Relaxed point defects in ThGa3 (P63/mmc)

Each is one defect in a periodic cell, named by the atoms that it adds and removes. Nearby atoms may have rearranged, and its site needn't be the most stable one. Unless it was free, the lattice is the bulk crystal's, which may come from another functional.

One interstitial H atom (Ga12HTh4), relaxed in r2SCAN with the lattice free:
17
Lattice="3.2626 5.5834 0 -3.2626 5.5834 0 0 0 9.0751" pbc="T T T"
Th 0.005 3.694 1.115
Ga -1.899 6.327 1.139
Ga 1.908 6.327 1.14
Ga 0.005 9.541 1.159
Ga 0.005 1.539 3.401
Ga -1.882 4.746 3.401
Ga 1.891 4.746 3.401
Th 0.005 7.388 3.401
Ga 0.005 9.541 5.644
Th 0.005 3.694 5.688
Ga -1.899 6.327 5.663
Ga 1.908 6.327 5.663
Ga 0.005 1.527 7.939
Ga -1.949 4.734 7.939
Ga 1.958 4.734 7.939
H 0.005 4.886 7.939
Th 0.005 7.384 7.939
